Relaxed structures from a DFT study of these cases:
- HfCl4 adsorbed on a full inhibitor layer of butanethiol (bound by BuSH → C4H9S* + ½ H2; 5.4 per nm²) on bare Pt(111)
- the reaction [C4H9S]* + HfCl4 → Cl* + [C4H9S]HfCl3 at a full inhibitor layer of butanethiol (bound by BuSH → C4H9S* + ½ H2; 5.4 per nm²) on bare Pt(111)
- HfCl4 adsorbed on a full inhibitor layer of butanethiol (bound by BuSH → C4H9S* + ½ H2; 5.4 per nm²), less one molecule per cell, on bare Pt(111)
- the reaction HfCl4 → HfCl3* + Cl* at a full inhibitor layer of butanethiol (bound by BuSH → C4H9S* + ½ H2; 5.4 per nm²), less one molecule per cell, on bare Pt(111)
- the reaction [C4H9S]* + HfCl4 → Cl* + [C4H9S]HfCl3 at a full inhibitor layer of butanethiol (bound by BuSH → C4H9S* + ½ H2; 5.4 per nm²), less one molecule per cell, on bare Pt(111)

They can include metastable forms and reference structures, such as a clean host or a free molecule. Learned potentials proposed many of the starting structures, and made any amorphous part.

A slab (C32ClH72Pt100S8), relaxed in r2SCAN+rVV10 with the first 50 atoms held:
213
Lattice="13.878 0 0 -6.939 12.0187 0 0 0 32.5" pbc="T T F"
Pt 0 1.602 6
Pt 2.776 1.602 6
Pt 5.551 1.602 6
Pt 8.327 1.602 6
Pt 11.102 1.602 6
Pt -1.388 4.006 6
Pt 1.388 4.006 6
Pt 4.163 4.006 6
Pt 6.939 4.006 6
Pt 9.715 4.006 6
Pt -2.776 6.41 6
Pt 0 6.41 6
Pt 2.776 6.41 6
Pt 5.551 6.41 6
Pt 8.327 6.41 6
Pt -4.163 8.814 6
Pt -1.388 8.814 6
Pt 1.388 8.814 6
Pt 4.163 8.814 6
Pt 6.939 8.814 6
Pt -5.551 11.217 6
Pt -2.776 11.217 6
Pt 0 11.217 6
Pt 2.776 11.217 6
Pt 5.551 11.217 6
Pt 1.388 0.801 8.266
Pt 4.163 0.801 8.266
Pt 6.939 0.801 8.266
Pt 9.715 0.801 8.266
Pt 12.49 0.801 8.266
Pt 0 3.205 8.266
Pt 2.776 3.205 8.266
Pt 5.551 3.205 8.266
Pt 8.327 3.205 8.266
Pt 11.102 3.205 8.266
Pt -1.388 5.609 8.266
Pt 1.388 5.609 8.266
Pt 4.163 5.609 8.266
Pt 6.939 5.609 8.266
Pt 9.715 5.609 8.266
Pt -2.776 8.012 8.266
Pt 0 8.012 8.266
Pt 2.776 8.012 8.266
Pt 5.551 8.012 8.266
Pt 8.327 8.012 8.266
Pt -4.163 10.416 8.266
Pt -1.388 10.416 8.266
Pt 1.388 10.416 8.266
Pt 4.163 10.416 8.266
Pt 6.939 10.416 8.266
Pt 2.761 0.018 10.485
Pt 6.941 2.39 10.495
Pt 12.469 2.387 10.459
Pt 1.421 2.451 10.548
Pt -2.786 4.83 10.468
Pt 0.018 4.83 10.499
Pt 2.795 4.779 10.531
Pt 5.52 4.807 10.494
Pt 8.326 4.804 10.459
Pt -4.164 7.228 10.531
Pt 1.359 7.23 10.508
Pt 6.947 7.237 10.508
Pt 4.176 7.252 10.48
Pt -2.807 9.579 10.542
Pt 2.785 9.608 10.507
Pt -1.387 12.013 10.51
Pt 4.181 11.998 10.508
Pt 6.94 11.994 10.508
Pt 4.181 2.383 10.636
Pt 9.726 2.357 10.606
Pt 0.01 9.596 10.552
Pt -5.566 9.653 10.604
Pt 1.353 12.012 10.567
Pt -1.387 7.216 10.673
Pt 5.572 9.614 10.712
Pt -0.019 1.636 12.667
Pt 9.692 3.943 12.743
Pt -1.418 3.972 12.658
Pt 6.864 4.052 12.704
Pt 2.779 6.406 12.662
Pt 8.156 6.388 12.72
Pt 2.789 11.241 12.722
Pt -2.809 11.265 12.689
Pt 5.473 6.427 12.769
Pt 8.306 1.628 12.915
Pt 11.035 1.619 12.932
Pt 2.816 1.668 12.899
Pt 5.531 1.65 12.901
Pt 1.33 3.976 12.911
Pt -2.714 6.419 12.882
Pt -0.01 6.405 12.942
Pt -1.415 8.776 12.905
Pt 1.398 8.78 12.885
Pt -4.177 8.858 12.898
Pt 4.184 8.853 12.94
Pt 0.079 11.209 12.868
Pt -5.572 11.294 12.918
Pt 4.116 4.068 12.954
Pt 6.884 8.84 13.013
Pt 5.55 11.218 12.959
S 9.636 5.521 14.372
S -1.239 10.335 14.538
S 2.32 0.459 14.736
S 12.133 0.638 14.694
S 6.963 2.137 14.67
S 8.352 8.424 14.718
S 2.803 8.929 14.743
S 0.735 5.25 14.757
H -1.068 3.682 15.088
H 2.991 6.536 15.156
Cl 4.202 4.138 15.301
H 0.499 1.903 15.508
H -1.539 5.344 15.472
H 3.099 11.733 15.517
C -0.759 4.593 15.617
H 8.756 3.795 15.743
C 3.193 7.435 15.739
H -0.038 8.564 15.704
H 7.389 10.401 15.686
H 0.392 11.99 15.695
H 10.524 3.895 15.891
C 9.598 4.475 15.905
H 4.277 7.486 15.87
C 7.456 0.997 16.037
C 1.394 1.483 15.966
C -0.6 9.436 16.036
C 8.16 9.703 16.01
C 4.083 11.905 15.955
H 8.524 1.194 16.146
H -4.768 10.234 16.069
H 2.105 2.294 16.168
H 4.524 10.928 16.177
H 4.728 1.56 16.495
H 6.514 7.509 16.473
H 0.075 10.134 16.542
H -2.253 8.162 16.568
H -2.581 9.871 16.752
H 1.398 7.287 16.891
H 5.699 8.986 16.928
C -1.808 9.106 16.904
H 10.453 1.701 16.97
H -1.838 11.939 16.985
H -6.69 12.007 17.001
C -0.493 4.332 17.091
C 2.469 7.414 17.069
C 1.099 0.648 17.205
C 10.993 0.772 17.19
H 0.526 3.953 17.224
C 9.437 5.303 17.162
H 8.455 5.789 17.158
H 10.181 6.108 17.179
C 5.22 0.97 17.276
C 6.701 1.317 17.313
C 6.47 8.277 17.254
C 7.805 9.007 17.314
H 12.017 1.07 17.446
H -1.164 3.526 17.413
H -4.985 12.008 17.399
H 6.818 2.383 17.547
H 2.161 9.491 17.52
H -0.1 6.371 17.619
H 2.799 6.506 17.592
H 8.601 8.302 17.582
H -1.753 5.874 17.887
C 2.699 8.639 17.946
H 3.758 8.913 17.915
C -0.713 5.544 17.983
H 7.184 0.767 18.134
H 7.78 9.763 18.111
H 2.421 11.749 18.136
H 10.542 3.88 18.333
C 10.37 0.068 18.392
H -0.092 2.031 18.361
H 8.807 3.648 18.371
C 9.588 4.417 18.396
C -1.474 9.059 18.392
C 0.811 1.432 18.482
H 5.154 7.069 18.492
H 3.516 0.91 18.626
C 4.561 1.219 18.624
C 6.08 7.641 18.579
H -0.764 8.251 18.587
H 4.007 11.178 18.602
H 1.623 2.141 18.674
H -0.964 9.99 18.669
H 4.593 2.281 18.883
H 6.858 6.953 18.918
H -3.255 7.97 18.974
H -3.408 9.719 19.105
C -2.719 8.882 19.248
H 5.071 0.667 19.419
C -0.392 5.261 19.443
C 2.275 8.422 19.39
H 5.942 8.393 19.361
H 9.676 1.812 19.48
H 1.228 8.117 19.455
H 6.751 11.813 19.493
C 10.326 0.948 19.633
H 0.657 4.981 19.564
C 0.635 0.494 19.67
C 9.526 5.179 19.711
H -1.002 4.436 19.823
H 8.595 5.744 19.8
H 10.354 5.887 19.793
H -5.401 11.919 19.84
H 11.323 1.323 19.881
H 2.874 7.634 19.856
H 2.394 9.33 19.986
H -0.581 6.131 20.075
H -2.477 8.821 20.31
H 9.952 0.399 20.499
H 0.416 1.041 20.588
H 9.587 4.5 20.564

A molecule (C4Cl3H9HfS), relaxed in r2SCAN+rVV10:
18
C4Cl3H9HfS
C -1.131 1.205 2.39
C -0.074 1.036 1.306
C -0.671 0.527 -0.002
C 0.388 0.357 -1.076
S -0.305 -0.321 -2.649
H -1.892 1.926 2.085
H -1.634 0.258 2.593
H -0.69 1.558 3.323
H 0.694 0.332 1.646
H 0.435 1.989 1.131
H -1.168 -0.433 0.166
H -1.437 1.219 -0.364
H 1.199 -0.282 -0.682
H 0.876 1.298 -1.335
Hf 1.045 -2.212 -2.22
Cl 0.589 -3.733 -3.889
Cl 3.288 -1.619 -2.275
Cl 0.488 -3.106 -0.148

A slab (C32Cl4H72HfPt100S8), relaxed in r2SCAN+rVV10 with the first 50 atoms held:
217
Lattice="13.878 0 0 -6.939 12.0187 0 0 0 30" pbc="T T F"
Pt 0 1.602 6
Pt 2.776 1.602 6
Pt 5.551 1.602 6
Pt 8.327 1.602 6
Pt 11.102 1.602 6
Pt -1.388 4.006 6
Pt 1.388 4.006 6
Pt 4.163 4.006 6
Pt 6.939 4.006 6
Pt 9.715 4.006 6
Pt -2.776 6.41 6
Pt 0 6.41 6
Pt 2.776 6.41 6
Pt 5.551 6.41 6
Pt 8.327 6.41 6
Pt -4.163 8.814 6
Pt -1.388 8.814 6
Pt 1.388 8.814 6
Pt 4.163 8.814 6
Pt 6.939 8.814 6
Pt -5.551 11.217 6
Pt -2.776 11.217 6
Pt 0 11.217 6
Pt 2.776 11.217 6
Pt 5.551 11.217 6
Pt 1.388 0.801 8.266
Pt 4.163 0.801 8.266
Pt 6.939 0.801 8.266
Pt 9.715 0.801 8.266
Pt 12.49 0.801 8.266
Pt 0 3.205 8.266
Pt 2.776 3.205 8.266
Pt 5.551 3.205 8.266
Pt 8.327 3.205 8.266
Pt 11.102 3.205 8.266
Pt -1.388 5.609 8.266
Pt 1.388 5.609 8.266
Pt 4.163 5.609 8.266
Pt 6.939 5.609 8.266
Pt 9.715 5.609 8.266
Pt -2.776 8.012 8.266
Pt 0 8.012 8.266
Pt 2.776 8.012 8.266
Pt 5.551 8.012 8.266
Pt 8.327 8.012 8.266
Pt -4.163 10.416 8.266
Pt -1.388 10.416 8.266
Pt 1.388 10.416 8.266
Pt 4.163 10.416 8.266
Pt 6.939 10.416 8.266
Pt 2.784 0 10.497
Pt 4.173 2.385 10.471
Pt 12.502 2.369 10.483
Pt -2.773 4.813 10.496
Pt 0.025 4.793 10.465
Pt 2.788 4.808 10.504
Pt 5.594 4.785 10.502
Pt 8.351 4.758 10.506
Pt -4.161 7.219 10.493
Pt 1.424 7.206 10.469
Pt 6.891 7.207 10.505
Pt -0.009 9.582 10.495
Pt 8.316 9.583 10.511
Pt -1.379 11.97 10.506
Pt 4.158 12.004 10.539
Pt 6.929 12.016 10.492
Pt 1.428 2.414 10.625
Pt 7.021 2.396 10.583
Pt 9.745 2.4 10.63
Pt -1.432 7.245 10.584
Pt 4.172 7.166 10.637
Pt -2.815 9.623 10.642
Pt 2.826 9.648 10.551
Pt 5.585 9.597 10.624
Pt 1.372 11.989 10.565
Pt 8.31 6.353 12.623
Pt 5.561 1.571 12.682
Pt -1.337 3.999 12.67
Pt 4.181 3.96 12.696
Pt 0.02 6.39 12.71
Pt 1.441 8.748 12.708
Pt -5.576 11.19 12.683
Pt 0.133 1.667 12.798
Pt 11.011 1.661 12.812
Pt 2.809 1.611 12.915
Pt 6.955 3.908 12.916
Pt 1.432 3.994 12.892
Pt 9.738 3.997 12.942
Pt -2.703 6.411 12.868
Pt 2.856 6.421 12.924
Pt -1.335 8.716 12.943
Pt -4.106 8.818 12.893
Pt 4.144 8.761 12.89
Pt 5.539 11.049 12.859
Pt -0.022 11.116 12.85
Pt -2.82 11.193 12.884
Pt 8.259 1.531 12.973
Pt 5.554 6.377 12.967
Pt 6.912 8.767 12.953
Pt 2.774 11.146 12.966
S 12.581 0.775 14.222
S 1.628 5.489 14.615
S 8.392 8.329 14.624
S 3.417 0.379 14.748
S 5.975 4.924 14.7
S 10.331 5.332 14.701
S -0.769 9.958 14.768
S 8.737 0.333 14.861
H 5.683 1.18 15.117
H -1.26 4.611 15.131
H 1.547 9.357 15.193
H 7.976 6 15.53
H 3.587 4.455 15.596
H 0.424 8.039 15.562
H -5.434 10.574 15.578
C 4.747 1.236 15.687
H 10.639 1.636 15.66
H 4.451 2.288 15.73
H 2.039 2.617 15.734
C 0.593 9.113 15.672
H 9.101 2.458 15.845
C -2.153 4.748 15.75
H 0.283 0.508 15.935
C 13.069 0.546 15.968
C 9.611 1.503 15.995
C 2.581 4.673 15.959
C 7.149 5.473 15.997
C -5.419 9.559 15.981
H 5.877 10.448 15.977
H 11.429 3.778 16.161
C 1.847 3.433 16.439
H 0.764 3.599 16.407
H 7.527 4.543 16.436
H -1.743 6.758 16.388
H -3.305 9.688 16.356
H 4.439 11.312 16.418
H 12.767 1.456 16.495
H 5.815 7.075 16.507
H 7.541 9.375 16.546
C 5.524 11.308 16.554
H 2.644 5.436 16.744
C -1.947 5.782 16.849
C -4.198 9.279 16.844
H -4.042 8.194 16.91
C 6.428 6.328 17.029
H -1.6 11.653 16.981
C 4.92 0.642 17.073
C 0.59 9.531 17.131
H 0.757 10.612 17.202
H 0.139 5.512 17.274
C 9.533 1.029 17.439
H 6.758 1.704 17.353
H 4.923 4.846 17.402
H -2.88 5.895 17.415
H 2.637 8.959 17.422
H 9.988 0.039 17.534
H 1.765 0.956 17.547
H 3.951 0.537 17.573
H 9.535 3.892 17.567
H 7.183 6.887 17.598
H -0.393 9.331 17.575
H 8.488 0.905 17.734
C -0.814 5.413 17.803
H 1.484 7.709 17.84
C 5.84 1.513 17.92
H 3.341 2.927 17.906
C 2.253 3.039 17.853
C 1.67 8.788 17.91
C 5.567 5.511 17.987
C 5.893 11.175 18.028
H 11.259 2.141 18.112
H 5.38 2.496 18.068
H -0.902 4.356 18.087
H 5.8 9.014 18.09
H 6.981 11.242 18.131
H -4.546 10.922 18.193
C 1.582 1.746 18.28
H 4.037 7.005 18.333
C -4.359 9.845 18.252
H 0.5 1.865 18.367
C 10.213 1.997 18.411
C 9.523 3.352 18.517
H 1.996 3.848 18.548
H 12.423 0.008 18.586
H 6.221 4.858 18.578
H 4.313 9.804 18.597
C 5.402 9.872 18.636
H -5.253 9.405 18.712
H -2.251 10.043 18.708
H 8.477 3.233 18.814
H -0.753 7.338 18.796
C 4.711 6.366 18.909
C -0.804 6.278 19.055
C -3.146 9.584 19.133
H -0.292 11.932 19.145
H 1.978 1.377 19.232
H -2.957 8.512 19.228
C 6.16 0.885 19.269
H 10.013 3.986 19.26
H 10.247 1.53 19.401
C 1.729 9.212 19.371
H 5.33 7.019 19.53
H 1.961 10.277 19.459
H 4.103 5.749 19.575
H -1.713 6.125 19.644
H 0.052 6.049 19.696
H 5.706 9.776 19.68
H 5.246 0.72 19.847
H 6.821 1.518 19.866
H 2.492 8.657 19.922
H 0.769 9.042 19.865
H -3.284 9.992 20.137
Cl -0.856 2.888 20.759
Cl -6.037 11.538 21.238
Cl 2.881 2.773 21.576
Hf 0.832 1.745 21.842
Cl 0.34 1.813 24.083

A slab (C32Cl4H72HfPt100S8), relaxed in r2SCAN+rVV10 with the first 50 atoms held:
217
Lattice="13.878 0 0 -6.939 12.0187 0 0 0 30" pbc="T T F"
Pt 0 1.602 6
Pt 2.776 1.602 6
Pt 5.551 1.602 6
Pt 8.327 1.602 6
Pt 11.102 1.602 6
Pt -1.388 4.006 6
Pt 1.388 4.006 6
Pt 4.163 4.006 6
Pt 6.939 4.006 6
Pt 9.715 4.006 6
Pt -2.776 6.41 6
Pt 0 6.41 6
Pt 2.776 6.41 6
Pt 5.551 6.41 6
Pt 8.327 6.41 6
Pt -4.163 8.814 6
Pt -1.388 8.814 6
Pt 1.388 8.814 6
Pt 4.163 8.814 6
Pt 6.939 8.814 6
Pt -5.551 11.217 6
Pt -2.776 11.217 6
Pt 0 11.217 6
Pt 2.776 11.217 6
Pt 5.551 11.217 6
Pt 1.388 0.801 8.266
Pt 4.163 0.801 8.266
Pt 6.939 0.801 8.266
Pt 9.715 0.801 8.266
Pt 12.49 0.801 8.266
Pt 0 3.205 8.266
Pt 2.776 3.205 8.266
Pt 5.551 3.205 8.266
Pt 8.327 3.205 8.266
Pt 11.102 3.205 8.266
Pt -1.388 5.609 8.266
Pt 1.388 5.609 8.266
Pt 4.163 5.609 8.266
Pt 6.939 5.609 8.266
Pt 9.715 5.609 8.266
Pt -2.776 8.012 8.266
Pt 0 8.012 8.266
Pt 2.776 8.012 8.266
Pt 5.551 8.012 8.266
Pt 8.327 8.012 8.266
Pt -4.163 10.416 8.266
Pt -1.388 10.416 8.266
Pt 1.388 10.416 8.266
Pt 4.163 10.416 8.266
Pt 6.939 10.416 8.266
Pt 2.784 0.001 10.497
Pt 4.174 2.385 10.47
Pt 12.502 2.369 10.483
Pt -2.772 4.814 10.496
Pt 0.026 4.793 10.464
Pt 2.789 4.807 10.504
Pt 5.595 4.785 10.502
Pt 8.351 4.758 10.506
Pt -4.161 7.22 10.492
Pt 1.426 7.206 10.469
Pt 6.891 7.207 10.505
Pt -0.008 9.583 10.494
Pt 8.316 9.584 10.511
Pt -1.379 11.97 10.506
Pt 4.16 12.004 10.538
Pt 6.93 12.016 10.491
Pt 1.429 2.414 10.627
Pt 7.023 2.397 10.583
Pt 9.746 2.4 10.63
Pt -1.432 7.247 10.583
Pt 4.173 7.165 10.638
Pt -2.815 9.624 10.643
Pt 2.827 9.649 10.551
Pt 5.586 9.597 10.626
Pt 1.373 11.989 10.565
Pt 8.31 6.353 12.623
Pt 5.562 1.572 12.679
Pt -1.335 4.001 12.668
Pt 4.182 3.96 12.696
Pt 0.021 6.391 12.706
Pt 1.442 8.746 12.706
Pt -5.576 11.191 12.684
Pt 0.132 1.667 12.798
Pt 11.013 1.661 12.809
Pt -0.021 11.115 12.849
Pt 2.809 1.61 12.916
Pt 6.957 3.909 12.917
Pt 1.432 3.994 12.894
Pt 9.739 3.996 12.941
Pt -2.703 6.412 12.867
Pt 2.855 6.42 12.926
Pt -1.335 8.717 12.942
Pt -4.107 8.817 12.893
Pt 4.146 8.76 12.89
Pt 5.54 11.049 12.862
Pt -2.819 11.192 12.885
Pt 8.26 1.53 12.973
Pt 5.553 6.377 12.969
Pt 6.913 8.767 12.956
Pt 2.775 11.144 12.964
S 12.581 0.776 14.223
S 1.63 5.486 14.619
S 8.395 8.331 14.627
S 3.426 0.384 14.748
S 5.977 4.925 14.699
S 10.329 5.332 14.7
S -0.764 9.958 14.767
S 8.744 0.332 14.859
H 5.695 1.18 15.108
H -1.258 4.618 15.127
H 1.553 9.361 15.191
H 7.973 6.003 15.54
H 3.59 4.448 15.594
H 0.432 8.037 15.553
H -5.416 10.58 15.568
C 4.761 1.243 15.679
H 10.638 1.651 15.654
H 4.469 2.297 15.716
H 2.042 2.612 15.749
C -2.152 4.751 15.747
C 0.599 9.112 15.668
H 9.092 2.455 15.848
H 0.292 0.504 15.93
C 13.078 0.544 15.968
C 9.613 1.505 15.993
C 2.587 4.67 15.96
C 7.145 5.475 16.002
C -5.407 9.567 15.977
H 5.887 10.446 15.975
H 11.434 3.778 16.155
H -3.289 9.667 16.336
C 1.852 3.433 16.449
H 0.769 3.598 16.42
H 7.521 4.546 16.442
H -1.75 6.761 16.387
H 4.448 11.311 16.412
H 12.78 1.454 16.498
H 5.805 7.075 16.502
H 7.554 9.392 16.546
C 5.532 11.306 16.552
H 2.655 5.435 16.742
C -1.95 5.784 16.846
C -4.185 9.286 16.839
H -4.049 8.2 16.931
C 6.414 6.328 17.029
H -1.596 11.663 16.98
C 4.936 0.657 17.068
C 0.593 9.524 17.128
H 0.758 10.605 17.203
H 6.785 1.704 17.324
H 0.136 5.521 17.273
C 9.544 1.027 17.436
H 4.921 4.831 17.383
H -2.884 5.892 17.412
H 2.638 8.95 17.419
H 10.013 0.043 17.528
H 3.97 0.566 17.574
H 1.77 0.963 17.567
H 9.536 3.893 17.556
H 7.163 6.888 17.606
H -0.391 9.322 17.569
H 8.502 0.888 17.732
C -0.817 5.419 17.801
H 1.485 7.702 17.839
C 5.872 1.524 17.901
H 3.353 2.935 17.913
C 2.264 3.046 17.864
C 1.671 8.781 17.908
H 5.421 2.511 18.049
C 5.545 5.506 17.976
C 5.895 11.17 18.027
H 11.26 2.151 18.116
H -0.902 4.362 18.085
H 5.802 9.009 18.087
H -4.486 10.969 18.147
H 6.983 11.235 18.135
C -4.327 9.89 18.233
C 1.598 1.753 18.302
H 4.004 6.996 18.285
H 0.517 1.874 18.4
C 10.213 2.002 18.409
C 9.515 3.354 18.506
H 12.424 0.003 18.584
H 2.01 3.858 18.556
H 6.194 4.865 18.584
H 4.311 9.799 18.579
C 5.399 9.867 18.63
H -5.232 9.486 18.705
H -2.216 10.053 18.693
H 8.466 3.23 18.79
H -0.763 7.343 18.795
C 4.659 6.353 18.878
C -0.811 6.282 19.054
C -3.122 9.619 19.121
H -0.273 11.937 19.126
C 6.201 0.9 19.25
H -2.955 8.545 19.233
H 2.004 1.388 19.25
H 9.992 3.99 19.254
H 10.243 1.538 19.401
C 1.732 9.206 19.368
H 4.029 5.73 19.518
H 5.254 7.002 19.525
H 1.966 10.271 19.454
H -1.72 6.127 19.641
H 0.044 6.056 19.696
H 5.691 9.771 19.677
H 5.294 0.76 19.844
H 6.884 1.524 19.831
H 2.494 8.65 19.919
H 0.772 9.039 19.863
H -3.256 10.044 20.119
Cl -0.927 2.931 20.737
Cl -6.126 11.575 21.225
Cl 2.77 2.805 21.66
Hf 0.719 1.771 21.862
Cl 0.159 1.806 24.09

A slab (C32H72Pt100S8), relaxed in r2SCAN+rVV10 with the first 50 atoms held:
212
Lattice="13.878 0 0 -6.939 12.0187 0 0 0 27.5" pbc="T T F"
Pt 0 1.602 6
Pt 2.776 1.602 6
Pt 5.551 1.602 6
Pt 8.327 1.602 6
Pt 11.102 1.602 6
Pt -1.388 4.006 6
Pt 1.388 4.006 6
Pt 4.163 4.006 6
Pt 6.939 4.006 6
Pt 9.715 4.006 6
Pt -2.776 6.41 6
Pt 0 6.41 6
Pt 2.776 6.41 6
Pt 5.551 6.41 6
Pt 8.327 6.41 6
Pt -4.163 8.814 6
Pt -1.388 8.814 6
Pt 1.388 8.814 6
Pt 4.163 8.814 6
Pt 6.939 8.814 6
Pt -5.551 11.217 6
Pt -2.776 11.217 6
Pt 0 11.217 6
Pt 2.776 11.217 6
Pt 5.551 11.217 6
Pt 1.388 0.801 8.266
Pt 4.163 0.801 8.266
Pt 6.939 0.801 8.266
Pt 9.715 0.801 8.266
Pt 12.49 0.801 8.266
Pt 0 3.205 8.266
Pt 2.776 3.205 8.266
Pt 5.551 3.205 8.266
Pt 8.327 3.205 8.266
Pt 11.102 3.205 8.266
Pt -1.388 5.609 8.266
Pt 1.388 5.609 8.266
Pt 4.163 5.609 8.266
Pt 6.939 5.609 8.266
Pt 9.715 5.609 8.266
Pt -2.776 8.012 8.266
Pt 0 8.012 8.266
Pt 2.776 8.012 8.266
Pt 5.551 8.012 8.266
Pt 8.327 8.012 8.266
Pt -4.163 10.416 8.266
Pt -1.388 10.416 8.266
Pt 1.388 10.416 8.266
Pt 4.163 10.416 8.266
Pt 6.939 10.416 8.266
Pt 0.013 0.013 10.489
Pt 8.335 0.003 10.474
Pt 11.109 0.028 10.528
Pt -1.369 2.414 10.539
Pt 4.141 2.4 10.528
Pt 6.974 2.388 10.509
Pt 0.035 4.803 10.506
Pt 5.539 4.792 10.5
Pt 8.319 4.77 10.505
Pt -4.137 7.213 10.506
Pt 1.398 7.203 10.472
Pt 4.15 7.245 10.466
Pt 6.925 7.236 10.455
Pt -5.533 9.605 10.51
Pt -0.034 9.575 10.473
Pt 2.799 9.667 10.535
Pt -1.445 11.973 10.483
Pt 1.408 2.387 10.595
Pt 9.749 2.436 10.645
Pt -2.726 4.805 10.57
Pt 2.803 4.763 10.621
Pt -1.43 7.226 10.637
Pt 5.592 9.641 10.6
Pt -4.122 12.001 10.559
Pt -2.817 9.617 10.666
Pt 8.266 6.414 12.631
Pt -0.06 11.178 12.634
Pt 5.553 1.551 12.665
Pt 5.514 6.479 12.704
Pt -5.537 11.217 12.693
Pt 8.246 1.591 12.843
Pt 0.171 1.659 12.798
Pt 6.954 4.049 12.82
Pt 0.072 6.484 12.785
Pt 2.8 6.499 12.806
Pt 1.405 8.813 12.764
Pt 4.127 8.789 12.836
Pt 5.53 11.128 12.812
Pt 2.87 1.628 12.907
Pt 10.998 1.671 12.87
Pt -1.324 4.027 12.874
Pt 9.689 4.014 12.919
Pt 1.479 4.14 12.927
Pt -2.696 6.433 12.948
Pt -4.143 8.847 12.9
Pt -1.351 8.788 12.937
Pt 6.875 8.832 12.898
Pt 2.751 11.153 12.881
Pt 4.168 4.1 12.959
Pt -2.762 11.182 13.641
S 12.523 0.786 14.293
S 8.384 0.119 14.566
S 9.972 5.466 14.646
S 8.285 8.386 14.636
S 5.675 3.892 14.691
S 0.129 4.471 14.726
S 3.001 0.625 14.927
S -1.39 9.87 14.927
H 0.819 2.248 15.426
H 5.254 6.181 15.414
H 6.949 5.697 15.615
H 5.317 10.107 15.561
H 7.539 10.471 15.617
H 3.805 10.949 15.636
H 5.177 1.378 15.692
H 11.12 3.621 15.727
H -2.949 8.157 15.692
C 5.912 5.379 15.76
H -4.614 10.209 15.848
C 0.787 3.218 15.922
C -5.592 9.731 15.898
C 8.946 1.085 16.044
H 10.024 1.242 15.983
H 8.449 2.055 15.961
C 10.868 4.638 16.031
C 12.445 0.166 16.05
C 4.179 1.356 16.128
H 1.82 3.547 16.081
C 4.773 10.863 16.141
H -2.083 5.195 16.193
C -2.264 8.851 16.181
H 3.847 2.388 16.272
H 13.491 0.102 16.364
H -0.747 7.346 16.441
H 11.962 0.958 16.629
H -2.837 9.549 16.799
H -1.004 2.831 17.036
H 9.043 4.116 17.05
C -1.207 8.153 17.023
H 4.283 8.316 16.965
H 2.787 9.206 17.12
H 7.419 0.157 17.221
C 0.019 3.169 17.225
C 9.953 4.699 17.244
C 5.648 4.963 17.201
C 8.025 9.086 17.247
C 8.505 0.311 17.274
H 4.574 4.796 17.346
H 7.002 8.694 17.273
H -0.402 8.862 17.254
H 2.007 11.328 17.254
H -2.351 11.613 17.286
C 4.118 0.575 17.427
H 6.137 3.998 17.393
H 9.616 5.735 17.379
H 8.681 8.213 17.359
C 3.774 9.071 17.569
C 4.565 10.374 17.57
H 3.072 0.387 17.69
H 0.93 1.285 17.721
H -0.065 4.172 17.658
H 5.738 6.963 17.996
H 7.245 6.08 18.095
H -2.578 6.9 18.11
H 5.531 10.229 18.061
C 0.694 2.23 18.224
C 6.161 5.979 18.216
H 4.04 11.137 18.156
C -1.782 7.617 18.33
H -6.209 10.943 18.295
H 5.856 1.431 18.377
H 10.848 3.149 18.442
C -5.623 10.025 18.426
H -4.573 10.338 18.433
H 1.66 2.656 18.523
C 10.619 4.215 18.527
C 8.857 1 18.586
H 9.935 1.197 18.618
C 4.79 1.297 18.591
H 8.37 1.982 18.621
H -2.294 4.718 18.647
H 3.643 8.671 18.578
H 4.37 2.305 18.681
H -0.22 6.157 18.676
H -2.259 8.441 18.875
H 12.779 1.459 19.17
C -0.72 6.97 19.208
C -0.164 1.954 19.453
H 0.049 7.695 19.485
C 5.827 5.588 19.648
H 8.776 3.994 19.653
C 8.453 0.17 19.796
C 9.754 4.472 19.753
H 4.745 5.579 19.807
H 6.848 9.083 19.778
C 7.903 9.366 19.752
H 2.051 11.236 19.807
H -1.945 11.541 19.824
H 0.446 11.962 19.774
C 4.603 0.541 19.9
H 6.202 4.587 19.881
H 9.58 5.544 19.885
H 8.49 8.455 19.899
H -0.427 2.882 19.97
H -1.145 6.562 20.127
H 3.541 0.465 20.15
H 0.35 1.306 20.165
H 6.264 6.284 20.367
H -5.784 10.027 20.599
H 8.666 0.688 20.733
H 5.109 1.032 20.733
H 10.221 4.093 20.664
